Relaxed structures from a DFT study of Fe on W's site at the 1/2⟨111⟩ edge dislocation in W (Im-3m)

They can include metastable forms and reference structures, such as a clean host or a free molecule. Learned potentials proposed many of the starting structures, and made any amorphous part.

The defect in the dipole's cell (FeW608, net moment 2.3 μB), relaxed in PBEsol with the first 429 atoms held:
609
Lattice="39.8148 0 0 0.4843 31.2347 -2.5757 0 0 7.7272" pbc="T T T"
W 19.298 15.622 -1.289
W 0.711 15.689 -1.291
W 3.355 15.82 -1.294
W 16.659 15.759 -1.286
W 6.01 15.929 -1.294
W 14.012 15.882 -1.284
W 8.679 15.984 -1.291
W 11.351 15.967 -1.287
W 0.592 20.234 -1.29
W 19.429 20.182 -1.291
W 3.272 20.339 -1.292
W 16.762 20.297 -1.286
W 5.967 20.417 -1.292
W 11.377 20.444 -1.288
W 14.076 20.389 -1.286
W 8.672 20.455 -1.29
W 3.152 24.807 -1.289
W 16.925 24.777 -1.291
W 5.909 24.88 -1.291
W 8.663 24.918 -1.29
W 11.415 24.911 -1.289
W 14.168 24.861 -1.289
W 40.011 29.091 -1.287
W 3.028 29.21 -1.289
W 17.08 29.177 -1.29
W 5.849 29.31 -1.29
W 14.257 29.289 -1.29
W 8.653 29.368 -1.291
W 11.45 29.361 -1.29
W 5.374 9.097 -0.057
W 7.901 9.272 -0.063
W 0.574 0.068 -0.001
W 17.627 0.074 -0.002
W 3.426 0.197 -0.001
W 14.772 0.211 -0.003
W 6.273 0.311 -0.003
W 11.928 0.324 0
W 9.102 0.365 -0.002
W 26.237 4.12 -0.001
W 31.789 4.123 0.001
W 23.455 4.192 0
W 34.573 4.195 0
W 20.657 4.295 0.002
W 37.372 4.295 -0.003
W 0.37 4.408 -0.006
W 17.84 4.415 0.005
W 3.21 4.536 -0.01
W 14.991 4.553 0.006
W 6.105 4.687 -0.01
W 12.079 4.715 -0.001
W 9.093 4.819 0
W 23.569 8.638 -0.002
W 26.292 8.576 -0.002
W 29.019 8.553 -0.001
W 31.748 8.574 0.001
W 34.474 8.634 0.002
W 20.855 8.729 0.001
W 37.193 8.722 -0.002
W 18.154 8.838 0.008
W 39.901 8.827 -0.008
W 2.76 8.949 -0.023
W 15.489 8.968 0.026
W 10.375 9.293 0.041
W 29.024 13.022 -0.001
W 31.713 13.048 0.002
W 23.664 13.137 -0.005
W 26.338 13.055 -0.004
W 34.39 13.124 0.003
W 37.052 13.234 0.002
W 21.007 13.252 -0.003
W 18.364 13.384 -0.001
W 39.701 13.363 0
W 2.523 13.502 -0.004
W 15.731 13.528 0.002
W 5.157 13.643 -0.005
W 7.801 13.742 -0.004
W 13.098 13.666 0.002
W 10.452 13.753 0
W 18.472 17.949 0.001
W 39.592 17.923 -0.003
W 2.43 18.047 -0.005
W 5.097 18.148 -0.005
W 15.82 18.071 0.002
W 7.779 18.21 -0.003
W 10.468 18.217 0
W 13.151 18.166 0.002
W 18.644 22.481 -0.005
W 2.308 22.552 -0.002
W 5.031 22.632 -0.004
W 15.933 22.578 -0.001
W 7.758 22.681 -0.003
W 10.486 22.687 -0.001
W 13.212 22.651 0
W 18.875 26.91 -0.005
W 2.158 26.983 0
W 16.072 27.02 -0.002
W 4.952 27.076 -0.002
W 7.733 27.134 -0.003
W 10.508 27.145 -0.002
W 13.285 27.104 -0.001
W 38.972 31.217 -0.001
W 12.895 9.13 0.063
W 7.845 6.914 1.249
W 22.458 2.027 1.288
W 36.509 2.071 1.286
W 19.623 2.152 1.289
W 39.346 2.193 1.285
W 2.385 2.325 1.284
W 16.77 2.29 1.288
W 13.895 2.44 1.286
W 5.261 2.468 1.286
W 8.141 2.579 1.282
W 11.014 2.568 1.288
W 28.098 6.325 1.287
W 30.85 6.332 1.288
W 22.591 6.436 1.289
W 25.346 6.362 1.287
W 33.605 6.383 1.288
W 19.829 6.534 1.292
W 36.365 6.465 1.286
W 17.058 6.646 1.3
W 39.13 6.564 1.281
W 2.091 6.674 1.271
W 4.908 6.789 1.259
W 14.248 6.765 1.31
W 11.331 6.902 1.325
W 25.418 10.831 1.284
W 28.12 10.79 1.286
W 30.826 10.796 1.288
W 33.528 10.847 1.29
W 22.728 10.913 1.284
W 36.219 10.936 1.29
W 20.054 11.022 1.287
W 38.894 11.047 1.287
W 17.401 11.149 1.293
W 1.731 11.175 1.279
W 4.355 11.326 1.27
W 14.775 11.3 1.302
W 6.958 11.479 1.267
W 9.565 11.543 1.288
W 12.173 11.461 1.306
W 22.818 15.442 1.283
W 36.124 15.464 1.291
W 20.178 15.576 1.285
W 38.766 15.598 1.287
W 1.592 15.734 1.284
W 17.539 15.714 1.289
W 14.896 15.844 1.292
W 4.239 15.86 1.281
W 12.24 15.945 1.29
W 6.899 15.955 1.283
W 9.57 15.986 1.287
W 1.483 20.271 1.284
W 17.653 20.261 1.288
W 4.169 20.369 1.283
W 6.868 20.435 1.285
W 12.278 20.431 1.289
W 14.973 20.361 1.29
W 9.574 20.457 1.287
W 1.309 24.746 1.289
W 17.845 24.745 1.283
W 4.072 24.835 1.286
W 15.086 24.836 1.286
W 6.828 24.898 1.285
W 9.58 24.921 1.286
W 12.332 24.899 1.287
W 1.141 29.131 1.288
W 18.025 29.135 1.285
W 3.97 29.246 1.286
W 6.786 29.336 1.285
W 12.383 29.343 1.285
W 15.196 29.255 1.286
W 9.586 29.374 1.285
W 3.644 8.994 2.544
W 6.228 9.16 2.504
W 8.746 9.3 2.54
W 18.579 0.028 2.575
W 1.525 0.112 2.575
W 4.377 0.238 2.574
W 15.724 0.166 2.573
W 7.218 0.338 2.571
W 12.874 0.291 2.574
W 10.042 0.362 2.574
W 27.163 4.106 2.575
W 29.937 4.099 2.576
W 32.716 4.143 2.576
W 24.384 4.164 2.575
W 35.505 4.226 2.575
W 21.591 4.258 2.577
W 38.308 4.331 2.572
W 1.313 4.449 2.568
W 18.781 4.373 2.579
W 15.946 4.505 2.583
W 4.167 4.583 2.566
W 7.089 4.737 2.574
W 13.058 4.661 2.581
W 10.076 4.81 2.566
W 24.476 8.614 2.573
W 27.2 8.563 2.574
W 29.928 8.555 2.576
W 32.656 8.59 2.577
W 21.758 8.696 2.575
W 35.381 8.661 2.577
W 19.052 8.8 2.581
W 38.098 8.755 2.572
W 0.982 8.865 2.564
W 16.375 8.921 2.593
W 13.754 9.07 2.625
W 11.222 9.255 2.642
W 27.232 13.038 2.573
W 29.921 13.024 2.576
W 24.554 13.105 2.571
W 32.607 13.068 2.578
W 21.891 13.211 2.572
W 35.28 13.158 2.579
W 19.244 13.339 2.574
W 37.936 13.276 2.577
W 0.766 13.408 2.574
W 16.608 13.479 2.577
W 3.401 13.55 2.571
W 13.976 13.623 2.578
W 6.037 13.683 2.571
W 11.336 13.732 2.577
W 8.685 13.758 2.573
W 19.353 17.905 2.576
W 0.66 17.966 2.572
W 16.705 18.033 2.577
W 3.317 18.084 2.57
W 14.043 18.138 2.578
W 5.99 18.174 2.571
W 8.675 18.219 2.573
W 11.364 18.205 2.576
W 0.498 22.487 2.577
W 16.838 22.548 2.574
W 3.215 22.581 2.572
W 14.12 22.63 2.576
W 5.939 22.653 2.572
W 8.667 22.688 2.573
W 11.395 22.68 2.575
W 3.09 27.016 2.574
W 17.005 26.986 2.572
W 5.88 27.1 2.573
W 8.658 27.144 2.573
W 11.433 27.137 2.574
W 14.212 27.08 2.574
W 20.015 31.216 2.575
W 3.022 6.712 3.841
W 5.87 6.835 3.829
W 5.223 11.382 3.842
W 7.826 11.514 3.846
W 20.57 2.109 3.864
W 37.454 2.111 3.861
W 0.48 2.236 3.86
W 17.724 2.243 3.864
W 3.342 2.372 3.86
W 14.856 2.39 3.862
W 6.223 2.512 3.862
W 11.973 2.532 3.86
W 9.099 2.584 3.859
W 26.263 6.345 3.862
W 29.015 6.322 3.863
W 31.768 6.345 3.864
W 23.51 6.408 3.863
W 34.524 6.407 3.863
W 20.75 6.499 3.866
W 37.286 6.497 3.86
W 0.238 6.599 3.854
W 17.984 6.607 3.872
W 15.193 6.724 3.884
W 8.96 6.919 3.85
W 12.319 6.864 3.899
W 26.318 10.813 3.861
W 29.022 10.786 3.862
W 31.728 10.808 3.864
W 23.624 10.882 3.859
W 34.427 10.874 3.866
W 20.943 10.983 3.861
W 37.113 10.971 3.865
W 18.283 11.105 3.866
W 39.78 11.088 3.86
W 2.609 11.222 3.852
W 15.648 11.246 3.874
W 13.041 11.413 3.883
W 10.437 11.53 3.874
W 21.058 15.53 3.86
W 37.005 15.508 3.865
W 39.646 15.643 3.862
W 18.419 15.668 3.863
W 2.473 15.778 3.858
W 15.778 15.802 3.867
W 5.124 15.897 3.857
W 13.127 15.916 3.867
W 7.788 15.974 3.86
W 10.46 15.981 3.864
W 18.542 20.222 3.863
W 2.377 20.306 3.859
W 15.868 20.331 3.865
W 5.068 20.395 3.859
W 7.77 20.447 3.861
W 13.178 20.412 3.865
W 10.476 20.453 3.863
W 2.231 24.778 3.863
W 16.005 24.808 3.861
W 4.99 24.859 3.861
W 7.746 24.911 3.861
W 10.498 24.919 3.862
W 13.25 24.882 3.862
W 18.971 29.092 3.86
W 2.086 29.171 3.863
W 16.137 29.217 3.861
W 4.91 29.28 3.861
W 13.319 29.319 3.861
W 7.72 29.356 3.861
W 10.518 29.371 3.861
W 16.676 0.12 5.149
W 5.325 0.277 5.149
W 13.822 0.253 5.149
W 8.161 0.356 5.148
W 36.438 4.259 5.149
W 39.246 4.369 5.146
W 2.259 4.491 5.142
W 5.133 4.634 5.141
W 11.078 4.768 5.137
W 25.384 8.593 5.149
W 39.001 8.79 5.146
W 1.873 8.905 5.135
W 4.513 9.043 5.108
W 7.064 9.223 5.073
W 28.128 13.027 5.149
W 25.445 13.078 5.147
W 22.777 13.173 5.147
W 20.125 13.295 5.148
W 1.645 13.455 5.149
W 4.278 13.598 5.146
W 6.918 13.717 5.147
W 38.711 17.879 5.149
W 1.544 18.008 5.147
W 4.206 18.118 5.146
W 6.884 18.195 5.147
W 17.742 22.515 5.148
W 4.122 22.608 5.147
W 6.848 22.669 5.148
W 17.939 26.949 5.147
W 6.806 27.119 5.148
W 9.583 27.148 5.149
W 15.141 27.052 5.149
W 39.438 0.025 5.15
W 2.475 0.155 5.151
W 10.984 0.347 5.151
W 25.311 4.14 5.151
W 28.088 4.098 5.151
W 30.863 4.108 5.152
W 22.524 4.224 5.152
W 33.644 4.167 5.151
W 19.72 4.334 5.154
W 16.896 4.459 5.158
W 14.028 4.606 5.156
W 8.095 4.783 5.159
W 28.11 8.556 5.15
W 30.838 8.562 5.152
W 33.565 8.611 5.153
W 22.663 8.666 5.15
W 36.287 8.69 5.151
W 19.952 8.763 5.154
W 17.263 8.878 5.163
W 14.616 9.017 5.187
W 12.057 9.2 5.225
W 9.556 9.3 5.156
W 30.817 13.033 5.152
W 33.499 13.094 5.154
W 36.167 13.195 5.154
W 38.819 13.319 5.152
W 17.486 13.431 5.151
W 14.854 13.577 5.154
W 12.218 13.703 5.154
W 9.568 13.762 5.15
W 20.233 17.86 5.15
W 17.589 17.992 5.153
W 14.932 18.106 5.154
W 9.572 18.221 5.15
W 12.259 18.189 5.153
W 1.403 22.52 5.151
W 15.027 22.606 5.151
W 9.577 22.69 5.15
W 12.304 22.668 5.151
W 1.223 26.947 5.152
W 4.022 27.047 5.15
W 12.358 27.123 5.15
W 35.567 2.032 6.438
W 21.515 2.067 6.44
W 18.675 2.197 6.44
W 38.399 2.151 6.436
W 1.431 2.28 6.436
W 15.814 2.339 6.439
W 4.301 2.42 6.437
W 12.933 2.49 6.436
W 7.182 2.55 6.436
W 10.057 2.582 6.439
W 27.181 6.332 6.438
W 29.933 6.325 6.439
W 24.428 6.383 6.439
W 32.686 6.362 6.44
W 35.444 6.435 6.438
W 21.671 6.467 6.441
W 38.208 6.53 6.435
W 1.163 6.636 6.426
W 18.907 6.569 6.446
W 3.961 6.749 6.413
W 6.849 6.882 6.393
W 27.219 10.799 6.437
W 29.924 10.788 6.439
W 32.629 10.825 6.441
W 21.835 10.947 6.436
W 24.52 10.855 6.435
W 35.324 10.903 6.442
W 38.005 11.008 6.439
W 0.849 11.131 6.433
W 19.167 11.063 6.44
W 16.523 11.196 6.447
W 3.483 11.273 6.424
W 6.089 11.435 6.417
W 8.694 11.537 6.429
W 21.938 15.485 6.435
W 37.886 15.553 6.44
W 16.128 6.685 6.456
W 13.293 6.811 6.466
W 10.273 6.922 6.451
W 13.906 11.357 6.457
W 11.304 11.501 6.455
W 29.901 19.729 -1.269
W 27.3 19.759 -1.297
W 32.507 19.811 -1.265
W 24.691 19.888 -1.306
W 22.074 20.047 -1.297
W 35.115 19.968 -1.274
W 37.748 20.11 -1.284
W 28.288 24.316 -1.298
W 25.292 24.432 -1.319
W 34.637 24.491 -1.265
W 22.464 24.558 -1.306
W 37.435 24.605 -1.276
W 0.388 24.712 -1.285
W 19.688 24.674 -1.297
W 28.536 28.651 -1.299
W 31.408 28.679 -1.289
W 25.663 28.75 -1.29
W 34.291 28.816 -1.289
W 22.781 28.904 -1.291
W 19.92 29.047 -1.291
W 37.162 28.962 -1.287
W 31.75 24.357 -1.238
W 26.538 22.05 -0.067
W 29.012 4.094 -0.001
W 26.382 17.547 -0.002
W 29.029 17.494 0.003
W 31.676 17.533 0.005
W 34.316 17.645 0.004
W 23.744 17.667 -0.003
W 21.111 17.812 -0.001
W 36.951 17.786 0.001
W 29.035 22.034 0.024
W 23.976 22.224 -0.034
W 34.089 22.195 0.043
W 36.726 22.335 0.015
W 21.332 22.365 -0.013
W 39.412 22.451 0.004
W 30.493 26.444 -0.018
W 27.516 26.47 0.013
W 24.563 26.637 -0.009
W 33.462 26.603 0.007
W 36.336 26.75 0.007
W 21.698 26.784 -0.008
W 39.165 26.873 0.003
W 27.612 30.891 -0.004
W 30.432 30.877 0
W 24.774 30.988 -0.002
W 33.266 30.96 -0.001
W 21.92 31.123 0
W 36.118 31.085 -0.003
W 31.537 22.028 0.084
W 26.261 24.373 1.249
W 25.278 1.923 1.287
W 28.078 1.868 1.287
W 30.874 1.884 1.287
W 33.683 1.96 1.288
W 25.471 15.33 1.283
W 28.137 15.267 1.286
W 30.807 15.274 1.291
W 33.471 15.348 1.293
W 28.166 19.739 1.277
W 25.557 19.831 1.269
W 30.767 19.755 1.31
W 33.374 19.86 1.309
W 22.949 19.996 1.276
W 35.989 20.017 1.299
W 20.313 20.138 1.284
W 38.632 20.152 1.29
Fe 29.776 24.336 1.25
W 32.736 24.398 1.321
W 23.402 24.518 1.266
W 35.577 24.529 1.308
W 20.61 24.636 1.277
W 38.359 24.642 1.295
W 29.495 28.639 1.284
W 26.622 28.705 1.284
W 32.37 28.722 1.286
W 23.738 28.854 1.285
W 35.251 28.867 1.288
W 20.871 29.001 1.285
W 38.114 29.006 1.288
W 27.373 21.984 2.521
W 24.842 22.171 2.531
W 27.264 17.519 2.574
W 29.912 17.496 2.578
W 24.623 17.622 2.573
W 32.557 17.565 2.58
W 35.195 17.691 2.58
W 21.99 17.764 2.573
W 37.83 17.832 2.576
W 29.864 22.021 2.597
W 34.961 22.244 2.607
W 22.221 22.322 2.558
W 19.544 22.443 2.569
W 37.618 22.376 2.586
W 28.525 26.394 2.563
W 31.49 26.485 2.559
W 25.533 26.581 2.564
W 22.648 26.739 2.566
W 34.426 26.654 2.582
W 37.283 26.793 2.581
W 19.813 26.871 2.57
W 40.102 26.911 2.578
W 25.723 30.948 2.574
W 28.555 30.87 2.571
W 31.376 30.898 2.576
W 34.216 31 2.575
W 22.872 31.077 2.576
W 37.069 31.129 2.574
W 32.38 22.08 2.652
W 26.428 19.788 3.848
W 23.822 19.945 3.85
W 27.241 24.335 3.823
W 24.34 24.477 3.841
W 21.535 24.598 3.848
W 26.213 1.898 3.863
W 29.01 1.866 3.863
W 31.808 1.903 3.863
W 23.4 1.989 3.863
W 34.623 1.994 3.863
W 26.359 15.303 3.859
W 29.027 15.262 3.864
W 31.696 15.292 3.868
W 23.702 15.401 3.859
W 34.356 15.384 3.869
W 29.035 19.718 3.863
W 31.633 19.777 3.882
W 34.243 19.914 3.882
W 21.195 20.094 3.857
W 36.867 20.065 3.871
W 39.518 20.194 3.863
W 30.764 24.315 3.893
W 33.693 24.449 3.892
W 36.508 24.567 3.879
W 18.766 24.71 3.857
W 39.281 24.678 3.869
W 27.585 28.657 3.852
W 30.454 28.65 3.863
W 24.7 28.801 3.861
W 33.328 28.766 3.86
W 36.208 28.915 3.864
W 21.825 28.954 3.861
W 39.063 29.049 3.865
W 22.867 17.716 5.148
W 28.222 21.962 5.113
W 25.699 22.113 5.097
W 23.104 22.275 5.126
W 20.441 22.405 5.142
W 29.497 26.402 5.139
W 26.511 26.521 5.146
W 23.601 26.691 5.142
W 20.754 26.829 5.144
W 26.669 30.914 5.145
W 29.493 30.867 5.148
W 35.166 31.042 5.149
W 38.02 31.173 5.15
W 28.146 17.502 5.151
W 30.794 17.51 5.157
W 25.503 17.583 5.15
W 33.436 17.604 5.155
W 36.073 17.738 5.155
W 30.702 21.975 5.221
W 33.228 22.143 5.21
W 35.84 22.291 5.174
W 38.512 22.414 5.158
W 32.485 26.543 5.154
W 35.385 26.704 5.159
W 38.225 26.834 5.156
W 32.32 30.924 5.152
W 23.824 31.032 5.151
W 20.968 31.169 5.151
W 27.146 1.879 6.438
W 29.941 1.87 6.439
W 32.745 1.93 6.439
W 24.34 1.953 6.438
W 27.247 15.281 6.437
W 29.917 15.264 6.441
W 32.584 15.318 6.444
W 24.586 15.364 6.434
W 35.239 15.423 6.443
